Relaxed point defects in SiC (P63mc)

Each is one defect in a periodic cell, named by the atoms that it adds and removes. Nearby atoms may have rearranged, and its site needn't be the most stable one. Unless it was free, the lattice is the bulk crystal's, which may come from another functional.

Ta in place of one Si atom (C54Si53Ta, charge -1), relaxed in r2SCAN:
108
Lattice="9.2355 0 0 4.6177 7.9982 0 0 0 15.1058" pbc="T T T"
Si 4.608 2.647 0.009
Si 6.151 5.325 0.01
Si 9.229 5.326 0.01
Si 12.306 5.322 0.007
Si 7.693 7.988 0.014
Si 10.764 7.987 0.011
C 9.235 1.777 0.398
C 3.075 1.769 0.631
C 6.148 1.767 0.635
C 4.613 4.432 0.637
C 7.69 4.442 0.627
C 10.772 4.44 0.627
C 6.149 7.103 0.641
C 9.232 7.102 0.635
C 12.312 7.103 0.64
Ta 9.232 1.909 2.409
Si 3.066 1.772 2.526
Si 6.179 1.782 2.532
Si 4.623 4.437 2.535
Si 7.672 4.465 2.524
Si 10.799 4.471 2.52
Si 6.152 7.103 2.549
Si 9.231 7.113 2.522
Si 12.328 7.099 2.548
C 4.62 0.902 3.143
C 3.082 3.557 3.148
C 7.7 6.235 3.146
C 10.78 6.232 3.146
C 1.596 0.823 3.223
C 7.636 0.814 3.208
C 6.158 3.561 3.154
C 9.238 3.746 3.224
C 4.624 6.21 3.156
Si 4.629 0.899 5.035
Si 3.088 3.559 5.034
Si 6.162 3.557 5.034
Si 4.625 6.222 5.036
Si 7.703 6.238 5.035
Si 10.788 6.237 5.036
Si 1.549 0.871 5.056
Si 7.701 0.868 5.051
Si 9.244 3.588 5.075
C 3.105 0.011 5.687
C 6.157 0.011 5.686
C 1.549 2.671 5.669
C 4.628 2.675 5.668
C 7.71 2.67 5.666
C 3.086 5.339 5.668
C 6.172 5.341 5.666
C 9.248 5.362 5.689
C 4.629 7.995 5.682
Si 0.008 0.001 7.562
Si 3.093 0.004 7.563
Si 6.158 0.005 7.563
Si 1.548 2.67 7.557
Si 4.625 2.669 7.556
Si 7.703 2.67 7.556
Si 3.085 5.336 7.556
Si 6.167 5.338 7.555
Si 9.243 5.347 7.567
C 1.546 0.89 8.194
C 4.623 0.894 8.201
C 7.701 0.89 8.192
C 3.083 3.557 8.192
C 6.162 3.557 8.19
C 9.241 3.559 8.189
C 4.623 6.22 8.193
C 7.7 6.224 8.199
C 10.782 6.225 8.198
Si 1.54 0.885 10.077
Si 4.619 0.885 10.078
Si 7.695 0.886 10.076
Si 3.079 3.55 10.076
Si 6.157 3.55 10.075
Si 9.235 3.551 10.075
Si 4.618 6.215 10.077
Si 7.697 6.218 10.078
Si 10.774 6.219 10.077
C 3.079 1.769 10.699
C 6.153 1.77 10.7
C 9.232 1.771 10.7
C 4.615 4.436 10.703
C 7.693 4.439 10.698
C 10.772 4.44 10.696
C 6.156 7.102 10.7
C 9.233 7.104 10.707
C 12.31 7.102 10.698
Si 3.078 1.765 12.586
Si 6.146 1.767 12.587
Si 9.229 1.769 12.595
Si 4.611 4.43 12.594
Si 7.686 4.435 12.587
Si 10.772 4.437 12.584
Si 6.152 7.094 12.587
Si 9.23 7.097 12.598
Si 12.305 7.093 12.585
C 1.545 2.661 13.183
C 4.608 2.651 13.214
C 7.673 2.66 13.19
C 3.07 5.317 13.214
C 6.146 5.318 13.215
C 9.226 5.314 13.213
C 4.608 7.969 13.186
C 7.685 7.983 13.215
C 10.768 7.984 13.215
Si 1.568 2.669 15.075
Si 7.654 2.671 15.086
Si 4.612 7.959 15.077

Ta in place of one Si atom (C54Si53Ta, atomic moments summing to 0.6 μB), loosely relaxed in r2SCAN:
108
Lattice="9.2355 0 0 4.6177 7.9982 0 0 0 15.1058" pbc="T T T"
Si 1.574 2.681 0.036
Si 7.649 2.676 0.028
Si 9.227 5.321 0
Si 4.606 7.951 0.02
Si 7.687 7.991 0
Si 10.765 7.989 -0.001
C 3.087 1.767 0.646
C 6.141 1.764 0.647
C 9.232 1.774 0.585
C 4.613 4.438 0.623
C 7.689 4.447 0.641
C 10.773 4.451 0.645
C 6.158 7.1 0.639
C 9.229 7.102 0.627
C 12.297 7.1 0.644
Si 3.085 1.774 2.526
Si 6.152 1.775 2.527
Si 9.238 1.779 2.507
Si 4.618 4.444 2.514
Si 7.696 4.448 2.524
Si 10.775 4.45 2.526
Si 6.16 7.108 2.522
Si 9.234 7.109 2.517
Si 12.311 7.107 2.524
C 1.541 0.893 3.137
C 4.621 0.887 3.148
C 7.702 0.893 3.135
C 3.082 3.558 3.141
C 6.159 3.558 3.142
C 9.238 3.556 3.137
C 4.621 6.222 3.141
C 7.699 6.224 3.145
C 10.776 6.226 3.146
Si 1.546 0.896 5.029
Si 4.625 0.894 5.03
Si 7.706 0.897 5.028
Si 3.086 3.562 5.03
Si 6.162 3.562 5.031
Si 9.242 3.562 5.029
Si 4.624 6.226 5.031
Si 7.703 6.228 5.03
Si 10.782 6.23 5.029
C 0.01 0.009 5.648
C 3.09 0.009 5.646
C 6.169 0.011 5.648
C 1.55 2.677 5.647
C 7.705 2.676 5.649
C 9.246 5.345 5.644
C 4.627 2.674 5.653
C 3.087 5.341 5.653
C 6.166 5.341 5.653
Si 0.009 0.007 7.543
Si 3.088 0.004 7.536
Si 6.165 0.007 7.539
Si 1.546 2.674 7.541
Si 4.624 2.671 7.546
Si 7.705 2.675 7.543
Si 3.084 5.338 7.546
Si 6.163 5.338 7.547
Si 9.242 5.344 7.535
C 1.554 0.889 8.156
C 4.623 0.889 8.169
C 7.698 0.892 8.163
C 3.082 3.558 8.175
C 6.161 3.557 8.177
C 9.241 3.574 8.153
C 4.621 6.225 8.177
C 7.7 6.225 8.173
C 10.778 6.228 8.17
Si 1.536 0.876 10.043
Si 7.702 0.887 10.047
Si 9.227 3.559 10.042
Si 4.618 0.883 10.054
Si 3.076 3.552 10.062
Si 6.155 3.551 10.064
Si 4.615 6.219 10.064
Si 7.692 6.218 10.059
Si 10.772 6.222 10.055
C 9.241 1.779 10.59
C 3.076 1.767 10.684
C 6.154 1.767 10.685
C 4.611 4.437 10.693
C 7.689 4.442 10.688
C 10.769 4.443 10.683
C 6.153 7.102 10.689
C 9.23 7.103 10.691
C 12.308 7.107 10.686
Si 3.119 1.76 12.568
Si 6.121 1.763 12.572
Si 4.614 4.437 12.582
Si 7.669 4.449 12.571
Si 10.787 4.479 12.566
Si 6.146 7.085 12.572
Si 9.223 7.095 12.58
Si 12.295 7.085 12.572
Ta 9.282 1.834 12.707
C 4.615 2.654 13.208
C 6.149 5.327 13.207
C 9.221 5.31 13.207
C 12.308 5.331 13.208
C 7.681 7.985 13.207
C 10.758 7.983 13.206
C 7.53 2.72 13.275
C 1.721 2.759 13.284
C 4.589 7.841 13.263
Si 4.613 2.656 15.103
Si 6.15 5.326 15.099
Si 12.307 5.328 15.102

Ta in place of one Si atom (C54Si53Ta, charge -3), loosely relaxed in r2SCAN:
108
Lattice="9.2355 0 0 4.6177 7.9982 0 0 0 15.1058" pbc="T T T"
Si 1.574 2.674 0.036
Si 7.654 2.674 0.028
Si 9.23 5.319 0.001
Si 4.612 7.946 0.009
Si 7.69 7.987 0
C 3.089 1.763 0.644
C 6.135 1.762 0.641
C 9.231 1.769 0.572
C 4.611 4.436 0.614
C 7.692 4.448 0.628
C 10.773 4.448 0.642
C 6.164 7.099 0.623
C 9.233 7.102 0.624
C 12.293 7.096 0.634
Si 3.084 1.78 2.516
Si 6.162 1.789 2.523
Si 9.232 1.784 2.487
Si 4.629 4.458 2.507
Si 7.696 4.454 2.508
Si 10.773 4.457 2.516
Si 6.16 7.117 2.503
Si 9.232 7.114 2.506
Si 12.32 7.122 2.518
C 1.541 0.906 3.127
C 4.625 0.899 3.141
C 7.704 0.905 3.127
C 3.086 3.572 3.133
C 6.162 3.571 3.135
C 9.24 3.568 3.13
C 4.624 6.237 3.132
C 7.699 6.235 3.138
C 10.779 6.239 3.138
Si 1.55 0.914 5.011
Si 4.633 0.912 5.016
Si 7.706 0.911 5.011
Si 3.094 3.581 5.016
Si 6.163 3.575 5.017
Si 9.248 3.578 5.013
Si 4.624 6.243 5.015
Si 7.707 6.244 5.015
Si 10.789 6.248 5.015
C 0.017 0.029 5.645
C 3.092 0.028 5.636
C 6.171 0.028 5.642
C 7.713 2.694 5.646
C 10.79 2.694 5.641
C 6.171 5.36 5.649
C 9.25 5.362 5.636
C 4.63 2.692 5.65
C 12.326 5.359 5.65
Si 0.011 0.015 7.546
Si 3.094 0.014 7.526
Si 6.161 0.01 7.532
Si 1.55 2.683 7.536
Si 4.623 2.674 7.543
Si 7.709 2.682 7.546
Si 6.167 5.345 7.548
Si 12.317 5.343 7.544
Si 9.248 5.35 7.527
C 1.56 0.896 8.161
C 4.624 0.891 8.163
C 7.696 0.896 8.151
C 3.084 3.561 8.169
C 6.162 3.559 8.168
C 9.246 3.58 8.165
C 4.621 6.229 8.167
C 7.705 6.232 8.168
C 10.777 6.232 8.163
Si 4.619 0.879 10.048
Si 7.705 0.878 10.039
Si 10.777 6.212 10.048
Si 1.513 0.86 10.064
Si 3.077 3.546 10.056
Si 6.154 3.547 10.057
Si 9.212 3.533 10.079
Si 4.616 6.21 10.058
Si 7.677 6.201 10.061
C 9.225 1.749 10.591
C 3.07 1.757 10.673
C 6.15 1.758 10.677
C 4.607 4.426 10.686
C 7.68 4.432 10.682
C 10.767 4.43 10.671
C 6.151 7.083 10.683
C 9.227 7.091 10.678
C 12.302 7.093 10.677
Si 3.099 1.738 12.561
Si 6.122 1.75 12.565
Si 4.611 4.426 12.576
Si 7.689 4.419 12.563
Si 10.761 4.446 12.558
Si 6.141 7.079 12.563
Si 9.219 7.081 12.574
Si 12.297 7.066 12.561
Ta 9.289 1.832 12.713
C 4.607 2.634 13.196
C 6.151 5.305 13.194
C 9.219 5.308 13.208
C 12.293 5.309 13.192
C 7.681 7.967 13.203
C 10.759 7.968 13.193
C 1.726 2.749 13.294
C 7.516 2.709 13.282
C 4.587 7.805 13.26
Si 4.605 2.647 15.096
Si 6.154 5.323 15.091
Si 12.298 5.318 15.089
Si 10.76 7.98 15.097

Ta in place of one Si atom (C54Si53Ta, charge -2, atomic moments summing to 0.5 μB), loosely relaxed in r2SCAN:
108
Lattice="9.2355 0 0 4.6177 7.9982 0 0 0 15.1058" pbc="T T T"
Si 1.575 2.677 0.037
Si 7.655 2.673 0.029
Si 9.232 5.321 0.007
Si 4.612 7.946 0.017
Si 7.693 7.988 0.004
C 9.234 1.769 0.591
C 4.615 4.435 0.626
C 7.695 4.445 0.642
C 10.775 4.447 0.65
C 6.165 7.097 0.639
C 9.235 7.103 0.633
C 12.298 7.095 0.646
C 3.089 1.764 0.651
C 6.141 1.76 0.652
Si 3.086 1.776 2.526
Si 6.158 1.781 2.53
Si 9.24 1.782 2.505
Si 4.625 4.45 2.516
Si 7.701 4.454 2.522
Si 10.775 4.454 2.524
Si 6.166 7.112 2.52
Si 9.235 7.111 2.517
Si 12.316 7.113 2.526
C 1.544 0.898 3.141
C 7.706 0.9 3.136
C 3.086 3.565 3.146
C 6.164 3.565 3.144
C 9.242 3.562 3.141
C 4.625 6.231 3.143
C 4.625 0.894 3.155
C 7.702 6.23 3.151
C 10.779 6.233 3.152
Si 1.55 0.905 5.03
Si 4.633 0.904 5.034
Si 7.71 0.906 5.027
Si 3.095 3.573 5.034
Si 6.167 3.571 5.033
Si 9.247 3.57 5.029
Si 4.628 6.235 5.032
Si 7.708 6.237 5.032
Si 10.789 6.24 5.033
C 3.095 0.019 5.648
C 9.252 5.354 5.647
C 0.016 0.019 5.655
C 6.175 0.021 5.653
C 1.556 2.687 5.651
C 4.633 2.685 5.66
C 7.712 2.686 5.655
C 3.093 5.352 5.66
C 6.172 5.352 5.661
Si 3.096 0.009 7.54
Si 6.163 0.006 7.546
Si 1.553 2.679 7.548
Si 9.25 5.347 7.54
Si 0.014 0.008 7.557
Si 4.624 2.67 7.557
Si 7.709 2.679 7.556
Si 3.083 5.339 7.557
Si 6.169 5.341 7.561
C 1.561 0.892 8.163
C 4.626 0.888 8.174
C 7.7 0.892 8.157
C 3.086 3.558 8.18
C 6.164 3.557 8.178
C 9.247 3.576 8.166
C 4.624 6.224 8.179
C 7.708 6.228 8.176
C 10.779 6.229 8.173
Si 7.705 0.879 10.044
Si 1.525 0.862 10.062
Si 4.622 0.881 10.059
Si 3.081 3.549 10.068
Si 6.156 3.548 10.067
Si 9.218 3.543 10.075
Si 4.618 6.213 10.069
Si 7.681 6.206 10.068
Si 10.78 6.216 10.059
C 9.234 1.758 10.573
C 3.074 1.76 10.685
C 6.155 1.76 10.687
C 4.611 4.43 10.696
C 7.684 4.436 10.689
C 10.77 4.434 10.683
C 6.154 7.089 10.692
C 9.23 7.095 10.689
C 12.306 7.098 10.687
Si 3.105 1.747 12.571
Si 6.123 1.757 12.573
Si 4.615 4.432 12.583
Si 7.69 4.427 12.569
Si 10.768 4.455 12.567
Si 6.146 7.085 12.571
Si 9.223 7.087 12.582
Si 12.299 7.073 12.57
Ta 9.279 1.824 12.685
C 4.611 2.642 13.207
C 6.155 5.314 13.202
C 9.223 5.313 13.217
C 12.3 5.318 13.203
C 7.685 7.975 13.212
C 10.761 7.975 13.203
C 7.522 2.715 13.289
C 1.72 2.752 13.295
C 4.591 7.817 13.272
Si 4.611 2.649 15.102
Si 6.155 5.321 15.095
Si 12.305 5.321 15.097
Si 10.766 7.983 15.103

Ta in place of one Si atom (C114Si113Ta, charge +1), relaxed in r2SCAN:
228
Lattice="10.7747 7.9982 0 -1.5392 13.3303 0 3.0785 0 15.1058" pbc="T T T"
Si 1.551 2.668 0
Si 0.008 5.342 0
Si 6.154 5.325 0
Si 4.614 7.997 0.002
Si 7.697 7.959 0.035
Si 3.07 10.667 0
Si 6.123 10.686 0.035
Si 9.272 10.686 0.036
Si -1.534 13.328 0.002
Si 1.539 13.332 -0.001
Si 4.613 13.34 0.001
Si 7.697 13.337 0.002
Si 3.08 15.999 0
Si 6.158 15.997 -0.001
Si 7.701 18.654 0
C 0.013 1.774 0.638
C 1.541 4.445 0.628
C 4.616 4.444 0.631
C 0.004 7.113 0.63
C 3.078 7.111 0.63
C 6.149 7.103 0.638
C 9.245 7.102 0.638
C 1.538 9.778 0.63
C 4.608 9.773 0.638
C 7.697 9.777 0.591
C 0.002 12.441 0.629
C 3.079 12.443 0.627
C 6.156 12.455 0.638
C 9.239 12.455 0.638
C 1.543 15.108 0.63
C 4.619 15.112 0.63
C 7.698 15.11 0.629
C 6.158 17.775 0.627
C 9.238 17.771 0.63
Si 1.541 4.445 2.518
Si 4.618 4.444 2.519
Si 0.002 7.113 2.518
Si 3.077 7.11 2.519
Si 6.154 7.105 2.526
Si 9.242 7.105 2.526
Si 1.54 9.776 2.518
Si 4.612 9.777 2.526
Si 7.697 9.777 2.513
Si 10.783 9.775 2.526
Si 0.005 12.44 2.518
Si 3.08 12.444 2.517
Si 9.239 12.45 2.526
Si 6.155 12.451 2.526
Si 1.543 15.109 2.518
Si 4.619 15.112 2.519
Si 7.698 15.113 2.518
Si 6.158 17.775 2.518
Si 9.239 17.773 2.518
C 1.545 0.887 3.144
C 3.08 3.556 3.142
C 1.539 6.221 3.143
C 4.616 6.221 3.146
C 7.698 6.221 3.144
C 0.002 8.888 3.145
C 3.078 8.886 3.146
C 6.159 8.889 3.136
C 9.236 8.888 3.136
C 1.543 11.552 3.143
C 4.619 11.555 3.145
C 7.697 11.554 3.137
C 10.776 11.554 3.143
C 3.082 14.22 3.142
C 6.159 14.225 3.146
C 9.236 14.225 3.145
C 4.619 16.888 3.143
C 7.698 16.889 3.144
C 9.241 19.55 3.145
Si 1.544 0.89 5.031
Si 3.082 3.557 5.03
Si 1.542 6.222 5.03
Si 4.62 6.222 5.033
Si 7.699 6.22 5.031
Si 0.003 8.888 5.032
Si 3.08 8.888 5.033
Si 6.16 8.891 5.028
Si 9.237 8.889 5.028
Si 1.543 11.553 5.03
Si 4.618 11.557 5.032
Si 7.698 11.554 5.029
Si 10.778 11.556 5.03
Si 3.082 14.222 5.03
Si 6.159 14.224 5.033
Si 9.237 14.223 5.032
Si 4.62 16.888 5.031
Si 7.699 16.888 5.031
Si 9.241 19.551 5.032
C 7.698 7.999 5.649
C 1.542 2.668 5.653
C 4.62 2.669 5.655
C 3.081 5.334 5.655
C 6.16 5.334 5.655
C 1.542 7.999 5.656
C 4.622 8.001 5.653
C 10.777 8 5.65
C 0.004 10.665 5.656
C 3.082 10.665 5.656
C 6.159 10.667 5.653
C 9.238 10.666 5.651
C 1.545 13.33 5.652
C 4.621 13.333 5.655
C 7.698 13.331 5.653
C 10.777 13.334 5.652
C 6.16 16 5.656
C 9.238 15.999 5.656
C 7.7 18.665 5.655
Si 1.545 2.669 7.543
Si 4.622 2.668 7.546
Si 3.083 5.334 7.547
Si 6.159 5.333 7.547
Si 1.542 8 7.547
Si 4.62 8 7.545
Si 7.692 7.996 7.539
Si 10.777 7.996 7.541
Si 3.082 10.665 7.547
Si 6.157 10.667 7.546
Si 9.234 10.668 7.541
Si 1.548 13.328 7.541
Si 4.621 13.333 7.547
Si 7.697 13.333 7.545
Si 10.777 13.339 7.541
Si 6.159 15.999 7.548
Si 9.237 15.999 7.547
Si 7.699 18.662 7.547
Si 10.778 18.661 7.548
C 3.08 3.556 8.18
C 6.159 3.557 8.179
C 1.542 6.222 8.177
C 4.621 6.223 8.178
C 7.698 6.222 8.177
C 3.081 8.888 8.177
C 6.159 8.89 8.176
C 9.232 8.886 8.167
C 12.321 8.885 8.167
C 1.542 11.553 8.178
C 4.62 11.556 8.179
C 7.698 11.555 8.179
C 10.777 11.56 8.167
C 3.081 14.221 8.177
C 6.16 14.221 8.179
C 9.237 14.221 8.178
C 7.698 16.887 8.179
C 10.777 16.885 8.18
C 9.238 19.553 8.179
Si 9.211 8.873 10.043
Si 12.342 8.873 10.043
Si 10.776 11.585 10.043
Si 3.086 3.559 10.064
Si 6.159 3.555 10.064
Si 1.544 6.231 10.061
Si 4.62 6.223 10.064
Si 7.692 6.216 10.061
Si 3.081 8.888 10.062
Si 6.15 8.886 10.06
Si 1.547 11.547 10.062
Si 4.618 11.555 10.064
Si 7.692 11.558 10.063
Si 3.089 14.218 10.061
Si 6.159 14.222 10.064
Si 9.235 14.229 10.062
Si 7.697 16.886 10.064
Si 10.777 16.885 10.065
Si 9.237 19.545 10.063
C 10.776 9.777 10.61
C 3.085 1.779 10.693
C 4.621 4.446 10.694
C 7.696 4.443 10.693
C 3.083 7.113 10.693
C 6.159 7.112 10.693
C 9.235 7.107 10.692
C 1.542 9.774 10.693
C 4.617 9.779 10.692
C 7.693 9.777 10.691
C 3.079 12.444 10.694
C 6.157 12.444 10.694
C 9.234 12.447 10.693
C 12.318 12.447 10.692
C 4.622 15.109 10.694
C 7.697 15.111 10.694
C 10.777 15.108 10.694
C 9.237 17.773 10.695
C 10.779 20.436 10.692
Si 3.133 1.772 12.576
Si 4.625 4.448 12.581
Si 7.689 4.436 12.58
Si 3.087 7.122 12.58
Si 6.15 7.107 12.581
Si 9.204 7.068 12.575
Si 1.546 9.765 12.58
Si 4.606 9.777 12.58
Si 7.644 9.769 12.575
Ta 10.779 9.779 12.645
Si 3.085 12.438 12.581
Si 6.15 12.446 12.581
Si 9.214 12.491 12.576
Si 12.337 12.493 12.576
Si 4.632 15.106 12.581
Si 7.693 15.121 12.581
Si 10.777 15.115 12.582
Si 9.236 17.766 12.581
Si 10.806 20.397 12.576
C 4.644 2.669 13.21
C 6.158 5.334 13.209
C 9.225 5.311 13.21
C 3.095 5.353 13.21
C 4.62 8.006 13.209
C 7.694 7.997 13.211
C 3.073 10.665 13.209
C 6.134 10.668 13.209
C 1.541 13.33 13.211
C 4.616 13.331 13.21
C 10.775 13.333 13.211
C 7.681 13.351 13.21
C 6.159 15.999 13.211
C 9.236 15.995 13.21
C 12.319 15.993 13.209
C 10.785 18.639 13.21
C 10.774 7.852 13.255
C 9.109 10.738 13.255
C 12.445 10.74 13.256
Si 6.158 5.334 15.104
Si 4.619 8.003 15.104
Si 3.077 10.663 15.104
Si 12.318 15.996 15.104

Ta in place of one Si atom (C54Si53Ta, charge +1), loosely relaxed in HSE06:
108
Lattice="9.2355 0 0 4.6177 7.9982 0 0 0 15.1058" pbc="T T T"
Si 1.57 2.682 0.043
Si 4.614 2.661 0.003
Si 7.66 2.677 0.038
Si 6.151 5.326 0.002
Si 9.231 5.329 0.006
Si 12.31 5.329 0.003
Si 4.611 7.96 0.037
Si 7.692 7.992 0.006
Si 10.767 7.992 0.004
C 3.086 1.77 0.639
C 6.147 1.769 0.638
C 9.235 1.777 0.592
C 4.615 4.441 0.624
C 7.693 4.448 0.636
C 10.773 4.452 0.64
C 6.16 7.102 0.635
C 9.232 7.106 0.629
C 12.303 7.104 0.638
Si 3.083 1.776 2.528
Si 6.155 1.777 2.527
Si 9.238 1.778 2.517
Si 4.619 4.444 2.519
Si 7.695 4.447 2.527
Si 10.776 4.448 2.529
Si 6.159 7.108 2.526
Si 9.236 7.11 2.523
Si 12.313 7.109 2.527
C 1.542 0.892 3.138
C 4.622 0.89 3.145
C 7.702 0.893 3.137
C 3.083 3.558 3.142
C 6.159 3.558 3.142
C 9.239 3.556 3.137
C 4.621 6.222 3.142
C 7.699 6.224 3.144
C 10.778 6.225 3.145
Si 1.544 0.894 5.03
Si 4.624 0.893 5.03
Si 7.703 0.894 5.029
Si 3.085 3.56 5.031
Si 6.162 3.56 5.032
Si 9.241 3.559 5.03
Si 4.623 6.225 5.032
Si 7.701 6.225 5.03
Si 10.781 6.226 5.03
C 3.088 0.007 5.648
C 6.166 0.008 5.648
C 9.244 5.34 5.648
C 0.009 0.007 5.65
C 1.548 2.674 5.65
C 4.626 2.673 5.652
C 7.705 2.674 5.65
C 3.087 5.34 5.653
C 6.166 5.34 5.653
Si 0.005 0.001 7.539
Si 3.087 0.001 7.535
Si 6.159 0.003 7.535
Si 1.546 2.672 7.539
Si 4.623 2.671 7.542
Si 7.698 2.672 7.538
Si 3.084 5.336 7.542
Si 6.161 5.336 7.543
Si 9.24 5.341 7.535
C 1.547 0.888 8.162
C 4.62 0.89 8.172
C 7.695 0.889 8.162
C 3.081 3.557 8.177
C 6.159 3.557 8.178
C 9.237 3.563 8.163
C 4.62 6.223 8.178
C 7.699 6.223 8.174
C 10.777 6.224 8.173
Si 1.563 0.874 10.033
Si 7.675 0.876 10.034
Si 9.235 3.582 10.035
Si 4.618 0.884 10.052
Si 3.08 3.556 10.058
Si 6.154 3.555 10.059
Si 4.616 6.218 10.059
Si 7.698 6.222 10.055
Si 10.772 6.223 10.053
C 9.235 1.776 10.607
C 3.078 1.773 10.689
C 6.153 1.772 10.689
C 4.614 4.44 10.693
C 7.693 4.442 10.691
C 10.772 4.444 10.69
C 6.154 7.107 10.692
C 9.232 7.106 10.693
C 12.309 7.108 10.69
Si 3.116 1.763 12.571
Si 6.116 1.761 12.572
Ta 9.245 1.786 12.642
Si 4.613 4.439 12.578
Si 7.673 4.473 12.574
Si 10.784 4.48 12.572
Si 6.172 7.074 12.575
Si 9.227 7.102 12.581
Si 12.283 7.08 12.574
C 4.613 2.661 13.21
C 6.147 5.324 13.21
C 9.225 5.319 13.21
C 12.31 5.327 13.21
C 7.684 7.991 13.21
C 10.762 7.988 13.209
C 1.661 2.731 13.258
C 7.57 2.714 13.254
C 4.6 7.864 13.253

Ta in place of one Si atom (C54Si53Ta, atomic moments summing to 0.6 μB), loosely relaxed in HSE06:
108
Lattice="9.2355 0 0 4.6177 7.9982 0 0 0 15.1058" pbc="T T T"
Si 1.574 2.682 0.028
Si 7.645 2.676 0.023
Si 9.227 5.322 -0.001
Si 4.605 7.947 0.019
Si 10.764 7.988 0.001
C 3.085 1.766 0.645
C 6.138 1.764 0.647
C 9.231 1.774 0.577
C 4.613 4.439 0.619
C 7.689 4.447 0.64
C 10.77 4.45 0.645
C 6.159 7.1 0.641
C 9.228 7.102 0.63
C 12.297 7.098 0.646
Si 3.084 1.775 2.525
Si 6.15 1.773 2.526
Si 9.236 1.779 2.499
Si 4.617 4.443 2.512
Si 7.693 4.447 2.522
Si 10.776 4.45 2.526
Si 6.158 7.105 2.522
Si 9.236 7.109 2.521
Si 12.307 7.106 2.525
C 1.539 0.892 3.134
C 7.702 0.893 3.136
C 3.083 3.558 3.144
C 6.157 3.556 3.142
C 9.237 3.556 3.134
C 4.618 6.221 3.143
C 7.699 6.223 3.147
C 4.62 0.888 3.154
C 10.775 6.224 3.154
Si 1.545 0.896 5.026
Si 4.625 0.893 5.035
Si 7.707 0.897 5.028
Si 3.086 3.561 5.032
Si 6.163 3.561 5.031
Si 9.243 3.56 5.026
Si 4.625 6.226 5.032
Si 7.703 6.228 5.03
Si 10.78 6.228 5.036
C 3.088 0.008 5.647
C 6.171 0.011 5.649
C 1.549 2.675 5.649
C 7.707 2.677 5.649
C 9.243 5.342 5.647
C 0.011 0.008 5.651
C 4.628 2.675 5.654
C 3.089 5.341 5.655
C 6.168 5.341 5.655
Si 0.009 0.007 7.545
Si 3.088 0.005 7.537
Si 6.167 0.007 7.54
Si 1.546 2.673 7.542
Si 4.624 2.67 7.546
Si 7.706 2.674 7.543
Si 3.084 5.339 7.547
Si 6.163 5.338 7.548
Si 9.242 5.343 7.536
C 1.554 0.888 8.159
C 4.624 0.888 8.17
C 7.699 0.892 8.166
C 3.083 3.558 8.174
C 6.161 3.557 8.174
C 9.241 3.573 8.156
C 4.621 6.225 8.176
C 7.7 6.226 8.173
C 10.777 6.228 8.17
Si 1.536 0.884 10.047
Si 9.232 3.56 10.045
Si 4.624 0.885 10.056
Si 7.709 0.893 10.053
Si 3.08 3.554 10.061
Si 6.154 3.552 10.061
Si 4.615 6.22 10.064
Si 7.692 6.219 10.061
Si 10.776 6.227 10.056
C 9.245 1.786 10.604
C 3.081 1.77 10.678
C 6.159 1.772 10.685
C 4.614 4.44 10.692
C 7.688 4.439 10.686
C 10.773 4.448 10.679
C 6.151 7.105 10.687
C 9.23 7.104 10.687
C 12.311 7.111 10.686
Si 3.121 1.758 12.564
Si 6.12 1.759 12.572
Si 4.611 4.439 12.582
Si 7.672 4.446 12.573
Si 10.785 4.476 12.564
Si 6.143 7.086 12.574
Si 9.22 7.096 12.578
Si 12.297 7.086 12.574
Ta 9.283 1.829 12.713
C 4.614 2.654 13.203
C 6.151 5.326 13.202
C 9.223 5.311 13.207
C 12.302 5.33 13.205
C 7.678 7.986 13.206
C 10.755 7.978 13.208
C 7.53 2.716 13.271
C 1.719 2.756 13.274
C 4.588 7.844 13.266
Si 4.611 2.656 15.1
Si 6.151 5.327 15.096
Si 12.304 5.328 15.1
Si 7.687 7.99 15.104
